Relaxed crystal structures

HgCd2ZnS4 (Pmn21), relaxed in r2SCAN:
{"group": "Pmn2_1", "cell": {"a": 8.151, "b": 7.05, "c": 6.664}, "sites": [["Cd", "4b", 0.2511, 0.3305, 0], ["Hg", "2a", 0, 0.8396, -0.001], ["Zn", "2a", 0, 0.1694, 0.4978], ["S", "4b", 0.2349, 0.3264, 0.3816], ["S", "2a", 0, 0.1746, 0.8486], ["S", "2a", 0, 0.856, 0.3843]]}

CdZnOS (Pca21), relaxed in r2SCAN:
{"group": "Pca2_1", "cell": {"a": 5.923, "b": 8.259, "c": 5.481}, "sites": [["Zn", "4a", 0.1086, 0.0791, 0], ["Cd", "4a", 0.0363, 0.6602, -0.0844], ["O", "4a", 0.0874, 0.0844, 0.3595], ["S", "4a", 0.021, 0.6568, 0.3978]]}

ZnInNS (Pca21), relaxed in r2SCAN:
{"group": "Pca2_1", "cell": {"a": 6.355, "b": 7.324, "c": 5.984}, "sites": [["In", "4a", 0.1042, 0.1014, 0], ["Zn", "4a", 0.0536, 0.6535, -0.0541], ["N", "4a", 0.0848, 0.116, 0.3592], ["S", "4a", 0.0899, 0.627, 0.3361]]}

ZnInNS (Pna21), relaxed in r2SCAN:
{"group": "Pna2_1", "cell": {"a": 6.219, "b": 7.414, "c": 6.067}, "sites": [["In", "4a", 0.058, 0.0952, 0], ["Zn", "4a", 0.1161, 0.6628, -0.0712], ["N", "4a", 0.0771, 0.1348, 0.345], ["S", "4a", 0.0743, 0.6148, 0.3231]]}

MgZnIn2N2S2 (Pca21), relaxed in r2SCAN:
{"group": "Pca2_1", "cell": {"a": 6.358, "b": 15.171, "c": 5.952}, "sites": [["In", "4a", 0.0909, 0.0596, 0], ["N", "4a", 0.0844, 0.0557, 0.3728], ["In", "4a", 0.604, 0.1628, 0.0078], ["N", "4a", 0.5841, 0.1706, 0.3689], ["Mg", "4a", 0.055, 0.2876, -0.0505], ["S", "4a", 0.0698, 0.3011, 0.3603], ["Zn", "4a", 0.5804, 0.4363, -0.0317], ["S", "4a", 0.5756, 0.4345, 0.3529]]}

Cd3Zn13O2S14 (P-4m2), relaxed in r2SCAN:
{"group": "P-4m2", "cell": {"a": 3.817, "c": 42.676}, "sites": [["Cd", "1a", 0, 0, 0], ["O", "2g", 0, 0.5, 0.0258], ["Cd", "2f", 0.5, 0.5, 0.0525], ["S", "2g", 0, 0.5, 0.9093], ["Zn", "2e", 0, 0, 0.1219], ["S", "2g", 0, 0.5, 0.1534], ["Zn", "2f", 0.5, 0.5, 0.1849], ["S", "2g", 0, 0.5, 0.7836], ["Zn", "2e", 0, 0, 0.2479], ["S", "2g", 0, 0.5, 0.2794], ["Zn", "2f", 0.5, 0.5, 0.311], ["S", "2g", 0, 0.5, 0.6575], ["Zn", "2e", 0, 0, 0.374], ["S", "2g", 0, 0.5, 0.4055], ["Zn", "2f", 0.5, 0.5, 0.437], ["S", "2g", 0, 0.5, 0.5315], ["Zn", "1d", 0, 0, 0.5]]}

Mg3Zn2In5N5S5 (Pmc21), relaxed in r2SCAN:
{"group": "Pmc2_1", "cell": {"a": 19.156, "b": 6.351, "c": 5.938}, "sites": [["In", "2a", 0, 0.8382, 0], ["N", "2a", 0, 0.835, 0.374], ["In", "4c", 0.0911, 0.3397, -0.0007], ["N", "4c", 0.0903, 0.3356, 0.3724], ["In", "4c", 0.175, 0.8537, 0.0075], ["N", "4c", 0.1798, 0.8337, 0.3693], ["Mg", "4c", 0.2721, 0.3063, -0.0496], ["S", "4c", 0.285, 0.3188, 0.3613], ["Zn", "4c", 0.3922, 0.8344, -0.0292], ["S", "4c", 0.3883, 0.821, 0.3564], ["Mg", "2b", 0.5, 0.3255, -0.041], ["S", "2b", 0.5, 0.3067, 0.3643]]}

Mg3Zn3In2N2S6 (Pca21), relaxed in r2SCAN:
{"group": "Pca2_1", "cell": {"a": 6.528, "b": 31.093, "c": 6.123}, "sites": [["In", "4a", 0.0908, 0.0286, 0], ["N", "4a", 0.0876, 0.0271, 0.3717], ["In", "4a", 0.6055, 0.0783, 0.0089], ["N", "4a", 0.5898, 0.0814, 0.3653], ["Mg", "4a", 0.0561, 0.1371, -0.0475], ["S", "4a", 0.0772, 0.1441, 0.3547], ["Zn", "4a", 0.5825, 0.2085, -0.0352], ["S", "4a", 0.5838, 0.2062, 0.342], ["Mg", "4a", 0.0777, 0.272, -0.0394], ["S", "4a", 0.0662, 0.2732, 0.355], ["Zn", "4a", 0.587, 0.3379, -0.0344], ["S", "4a", 0.5797, 0.3383, 0.3424], ["Mg", "4a", 0.0795, 0.4045, -0.0398], ["S", "4a", 0.0638, 0.4028, 0.3549], ["Zn", "4a", 0.5852, 0.4677, -0.036], ["S", "4a", 0.5808, 0.4709, 0.3409]]}

Mg7Zn8In5N5S15 (Pmc21), relaxed in r2SCAN:
{"group": "Pmc2_1", "cell": {"a": 38.916, "b": 6.506, "c": 6.11}, "sites": [["In", "2a", 0, 0.8382, 0], ["N", "2a", 0, 0.8377, 0.3725], ["In", "4c", 0.0443, 0.3404, -0.0005], ["N", "4c", 0.0437, 0.3384, 0.3705], ["In", "4c", 0.0844, 0.8562, 0.0087], ["N", "4c", 0.0872, 0.8386, 0.3649], ["Mg", "4c", 0.1321, 0.3066, -0.0511], ["S", "4c", 0.1363, 0.3258, 0.3527], ["Mg", "4c", 0.1914, 0.8264, -0.0421], ["S", "4c", 0.1903, 0.8154, 0.3542], ["Zn", "4c", 0.2423, 0.3329, -0.0391], ["S", "4c", 0.2445, 0.3318, 0.3385], ["Zn", "4c", 0.2935, 0.8351, -0.0388], ["S", "4c", 0.2918, 0.8298, 0.3387], ["Mg", "4c", 0.3453, 0.3291, -0.0446], ["S", "4c", 0.3454, 0.3124, 0.3512], ["Zn", "4c", 0.3972, 0.836, -0.039], ["S", "4c", 0.3988, 0.8287, 0.3387], ["Zn", "4c", 0.4481, 0.3361, -0.0391], ["S", "4c", 0.4465, 0.3286, 0.3386], ["Mg", "2b", 0.5, 0.8297, -0.0446], ["S", "2b", 0.5, 0.8119, 0.3511]]}

Mg2Zn2InNS4 (Pca21), relaxed in r2SCAN:
{"group": "Pca2_1", "cell": {"a": 6.569, "b": 39.009, "c": 6.171}, "sites": [["In", "4a", 0.092, 0.0232, 0], ["N", "4a", 0.0877, 0.0208, 0.3709], ["In", "4a", 0.6031, 0.0621, 0.0056], ["N", "4a", 0.5916, 0.0651, 0.3618], ["Zn", "4a", 0.0552, 0.1074, -0.0506], ["S", "4a", 0.097, 0.1104, 0.3328], ["Mg", "4a", 0.5739, 0.1622, -0.0462], ["S", "4a", 0.5714, 0.1619, 0.3467], ["Zn", "4a", 0.0834, 0.2135, -0.0447], ["S", "4a", 0.0857, 0.214, 0.33], ["Mg", "4a", 0.5792, 0.2656, -0.0464], ["S", "4a", 0.5673, 0.2654, 0.3453], ["Zn", "4a", 0.0863, 0.317, -0.0444], ["S", "4a", 0.0828, 0.3175, 0.3302], ["Mg", "4a", 0.58, 0.3695, -0.0475], ["S", "4a", 0.5663, 0.3686, 0.3445], ["Zn", "4a", 0.0871, 0.4199, -0.0447], ["S", "4a", 0.082, 0.4215, 0.3299], ["Mg", "4a", 0.5814, 0.4738, -0.0497], ["S", "4a", 0.5653, 0.4713, 0.3426]]}

Mg2Zn2InNS4 (Pca21), relaxed in r2SCAN:
{"group": "Pca2_1", "cell": {"a": 6.588, "b": 19.406, "c": 6.163}, "sites": [["In", "4a", 0.1102, 0.0356, 0.009], ["N", "4a", 0.0884, 0.0424, 0.364], ["Mg", "4a", 0.5555, 0.1325, -0.0505], ["S", "4a", 0.5774, 0.1409, 0.3525], ["Zn", "4a", 0.0816, 0.2438, -0.0393], ["S", "4a", 0.087, 0.2422, 0.3366], ["Mg", "4a", 0.5769, 0.3472, -0.0435], ["S", "4a", 0.5693, 0.3466, 0.3497], ["Zn", "4a", 0.0839, 0.4494, -0.0396], ["S", "4a", 0.0848, 0.4531, 0.336]]}

Mg2Zn2InNS4 (P3m1), relaxed in r2SCAN:
{"group": "P3m1", "cell": {"a": 3.693, "c": 121.367}, "sites": [["S", "1a", 0, 0, 0], ["Zn", "1a", 0, 0, 0.0186], ["Zn", "1b", "1/3", "2/3", 0.045], ["Zn", "1c", "2/3", "1/3", 0.0713], ["Zn", "1a", 0, 0, 0.0974], ["Zn", "1b", "1/3", "2/3", 0.1236], ["Zn", "1c", "2/3", "1/3", 0.1497], ["Zn", "1a", 0, 0, 0.1759], ["Zn", "1b", "1/3", "2/3", 0.202], ["Zn", "1c", "2/3", "1/3", 0.2282], ["Zn", "1a", 0, 0, 0.2543], ["Zn", "1b", "1/3", "2/3", 0.2805], ["Zn", "1c", "2/3", "1/3", 0.3067], ["Zn", "1a", 0, 0, 0.3328], ["Zn", "1b", "1/3", "2/3", 0.359], ["Zn", "1c", "2/3", "1/3", 0.3851], ["Zn", "1a", 0, 0, 0.4113], ["S", "1b", "1/3", "2/3", 0.0261], ["S", "1c", "2/3", "1/3", 0.0523], ["S", "1a", 0, 0, 0.0784], ["S", "1b", "1/3", "2/3", 0.1046], ["S", "1c", "2/3", "1/3", 0.1307], ["S", "1a", 0, 0, 0.1569], ["S", "1b", "1/3", "2/3", 0.183], ["S", "1c", "2/3", "1/3", 0.2092], ["S", "1a", 0, 0, 0.2353], ["S", "1b", "1/3", "2/3", 0.2615], ["S", "1c", "2/3", "1/3", 0.2876], ["S", "1a", 0, 0, 0.3138], ["S", "1b", "1/3", "2/3", 0.34], ["S", "1c", "2/3", "1/3", 0.3661], ["S", "1a", 0, 0, 0.3923], ["S", "1b", "1/3", "2/3", 0.4184], ["In", "1b", "1/3", "2/3", 0.4398], ["In", "1a", 0, 0, 0.4623], ["In", "1b", "1/3", "2/3", 0.4849], ["In", "1a", 0, 0, 0.5075], ["In", "1b", "1/3", "2/3", 0.5303], ["In", "1a", 0, 0, 0.5531], ["In", "1b", "1/3", "2/3", 0.576], ["In", "1a", 0, 0, 0.5989], ["N", "1a", 0, 0, 0.4441], ["N", "1b", "1/3", "2/3", 0.4667], ["N", "1a", 0, 0, 0.4895], ["N", "1b", "1/3", "2/3", 0.5123], ["N", "1a", 0, 0, 0.5352], ["N", "1b", "1/3", "2/3", 0.5581], ["N", "1a", 0, 0, 0.5812], ["N", "1b", "1/3", "2/3", 0.6062], ["Mg", "1c", "2/3", "1/3", 0.6178], ["Mg", "1b", "1/3", "2/3", 0.6424], ["Mg", "1a", 0, 0, 0.6672], ["Mg", "1c", "2/3", "1/3", 0.6919], ["Mg", "1b", "1/3", "2/3", 0.7166], ["Mg", "1a", 0, 0, 0.7413], ["Mg", "1c", "2/3", "1/3", 0.766], ["Mg", "1b", "1/3", "2/3", 0.7908], ["Mg", "1a", 0, 0, 0.8155], ["Mg", "1c", "2/3", "1/3", 0.8402], ["Mg", "1b", "1/3", "2/3", 0.8649], ["Mg", "1a", 0, 0, 0.8896], ["Mg", "1c", "2/3", "1/3", 0.9143], ["Mg", "1b", "1/3", "2/3", 0.9391], ["Mg", "1a", 0, 0, 0.9638], ["Mg", "1c", "2/3", "1/3", 0.9888], ["S", "1a", 0, 0, 0.6297], ["S", "1c", "2/3", "1/3", 0.6544], ["S", "1b", "1/3", "2/3", 0.6791], ["S", "1a", 0, 0, 0.7039], ["S", "1c", "2/3", "1/3", 0.7286], ["S", "1b", "1/3", "2/3", 0.7533], ["S", "1a", 0, 0, 0.778], ["S", "1c", "2/3", "1/3", 0.8027], ["S", "1b", "1/3", "2/3", 0.8275], ["S", "1a", 0, 0, 0.8522], ["S", "1c", "2/3", "1/3", 0.8769], ["S", "1b", "1/3", "2/3", 0.9016], ["S", "1a", 0, 0, 0.9263], ["S", "1c", "2/3", "1/3", 0.951], ["S", "1b", "1/3", "2/3", 0.9758]]}
